Relaxed structures from a DFT study of the aqueous cleavage of the Si-O bond of Si(OH)3-OGe(OH)3 (a cluster model of SiGe's oxide) by HF with H3O⁺; 3 further explicit waters, its parts already together

They can include metastable forms and fragments. Learned potentials proposed many of the starting structures.

The reactants' complex (1 F, 1 Ge, 16 H, 11 O and 1 Si atoms, charge +1, singlet), relaxed in B3LYP-D4 in a continuum of water:
30
pbc="F F F"
O 1.53 -0.519 -1.516
Ge 1.405 1.057 -0.721
O 2.46 1.168 0.717
O 1.789 2.209 -1.992
O -0.184 1.326 -0.017
Si -1.684 0.729 0.144
O -1.757 -0.88 -0.121
O -2.735 1.423 -0.891
O -2.044 1.021 1.72
F -2.133 -1.693 -2.617
O -0.257 0.294 3.685
O -0.086 -0.986 -3.638
O 0.599 -2.174 0.488
O 1.639 -0.734 2.375
H 1.308 -1.249 -0.886
H 3.408 1.151 0.499
H 1.811 3.129 -1.679
H -1.948 -1.206 -1.035
H -2.758 2.389 -0.979
H -2.948 0.858 2.03
H -1.257 -1.379 -3.082
H 1.222 -1.368 1.693
H -0.921 0.614 3.028
H 0.864 -0.306 2.931
H -0.205 -0.158 -4.131
H 0.544 -0.776 -2.898
H -0.332 -1.882 0.343
H 0.588 -3.143 0.544
H 2.05 0.005 1.833
H 0.031 1.081 4.174

The products' complex (1 F, 1 Ge, 16 H, 11 O and 1 Si atoms, charge +1, singlet), relaxed in B3LYP-D4 in a continuum of water:
30
pbc="F F F"
O -1.873 -0.425 1.812
Ge -0.522 -1.523 1.414
O -0.523 -2.977 2.423
O -0.652 -1.983 -0.299
O 0.974 -0.68 1.819
Si 2.514 -0.169 -1.205
O 1.54 -1.297 -1.881
O 1.599 1.164 -1.056
O 3.192 -0.643 0.187
F 3.73 0.114 -2.206
O -1.643 2.107 0.822
O -0.982 1.589 -1.611
O -2.243 -0.558 -1.98
O 1.011 1.993 1.371
H -2.747 -0.823 1.655
H -1.04 -3.701 2.032
H 0.165 -1.82 -0.828
H 0.913 0.311 1.785
H 1.498 1.577 -0.147
H 2.543 -0.814 0.91
H 1.924 -2.12 -2.224
H -1.849 1.224 1.222
H -2.383 2.698 1.033
H 1.477 2.642 1.92
H -1.489 0.7 -1.833
H -1.289 1.859 -0.672
H -2.152 -0.942 -2.867
H -1.758 -1.169 -1.37
H -0.006 1.382 -1.53
H 0.071 2.283 1.302

An intermediate (1 F, 1 Ge, 16 H, 11 O and 1 Si atoms, charge +1, singlet), relaxed in B3LYP-D4 in a continuum of water:
30
pbc="F F F"
O -1.666 -1.129 0.837
Ge -1.349 -0.858 -0.908
O -1.745 -2.275 -1.864
O -2.303 0.56 -1.391
O 0.293 -0.312 -1.165
Si 1.788 -0.24 -0.492
O 1.527 1.652 -0.38
O 1.927 -0.21 1.181
O 3.087 0.115 -1.445
F 2.061 -1.929 -0.55
O -0.872 2.701 -0.439
O -0.929 2.709 2.27
O -0.266 0.297 2.523
O 0.465 -3.802 -1.827
H -1.704 -2.071 1.075
H -0.972 -2.911 -1.874
H -3.252 0.483 -1.198
H 2.061 2.159 0.252
H 2.234 -1.048 1.565
H 3.6 -0.658 -1.725
H -0.891 -0.249 1.946
H 0.595 2.045 -0.402
H -0.938 3.5 -0.984
H -1.495 2.041 -0.83
H -1.809 2.895 2.634
H -1.01 2.82 1.288
H -0.555 1.304 2.444
H 0.635 0.188 2.08
H 1.082 -3.198 -1.365
H 0.401 -4.583 -1.255

An intermediate (1 F, 1 Ge, 16 H, 11 O and 1 Si atoms, charge +1, singlet), relaxed in B3LYP-D4 in a continuum of water:
30
pbc="F F F"
O 1.481 0.717 2.95
Ge 0.99 -0.162 1.493
O 0.129 -1.686 1.816
O 2.405 -0.69 0.543
O 0.038 0.953 0.508
Si -1.732 1.278 0.644
O -1.39 2.907 0.565
O -1.721 0.431 2.09
O -1.946 0.437 -0.809
F -3.422 1.557 0.756
O 1.985 -0.286 -2.104
O -0.458 -1.237 -2.033
O -0.194 -3.203 -0.447
O 1.228 2.057 -1.313
H 1.961 0.156 3.582
H -0.768 -1.454 2.126
H 3.232 -0.28 0.847
H 1.594 1.257 -1.811
H -2.58 0.347 2.528
H -2.861 0.401 -1.125
H -2.178 3.47 0.553
H 2.655 -0.564 -2.748
H 0.664 1.597 -0.468
H 2.303 -0.544 -1.202
H -1.027 -0.536 -1.54
H -0.383 -2.064 -1.413
H -0.988 -3.754 -0.368
H -0.094 -2.746 0.425
H 0.477 -0.873 -2.142
H 0.603 2.514 -1.903

An intermediate (1 F, 1 Ge, 16 H, 11 O and 1 Si atoms, charge +1, singlet), relaxed in B3LYP-D4 in a continuum of water:
30
pbc="F F F"
O -1.26 -2.059 -0.44
Ge -0.322 -1.51 0.964
O -1.448 -0.65 2.027
O 0.433 -2.804 1.896
O 0.843 -0.2 0.555
Si 2.114 -0.367 -0.807
O 1.589 -1.951 -0.831
O 1.246 0.817 -1.623
O 3.251 0.129 0.291
F 3.205 -0.58 -2.078
O -1.725 1.971 1.271
O -1.142 1.73 -1.245
O -2.584 -0.224 -1.984
O 0.896 1.872 1.996
H -0.678 -2.509 -1.078
H -2.189 -1.192 2.347
H 1.102 -3.278 1.373
H 0.876 0.649 1.16
H 1.608 1.081 -2.483
H 4.145 0.224 -0.07
H 1.953 -2.535 -1.511
H -1.818 1.047 1.604
H -2.538 2.444 1.507
H 1.49 2.541 1.621
H -1.765 0.968 -1.572
H -1.355 1.866 -0.259
H -3.514 -0.138 -1.723
H -2.209 -0.938 -1.414
H -0.187 1.388 -1.34
H -0.017 2.207 1.847
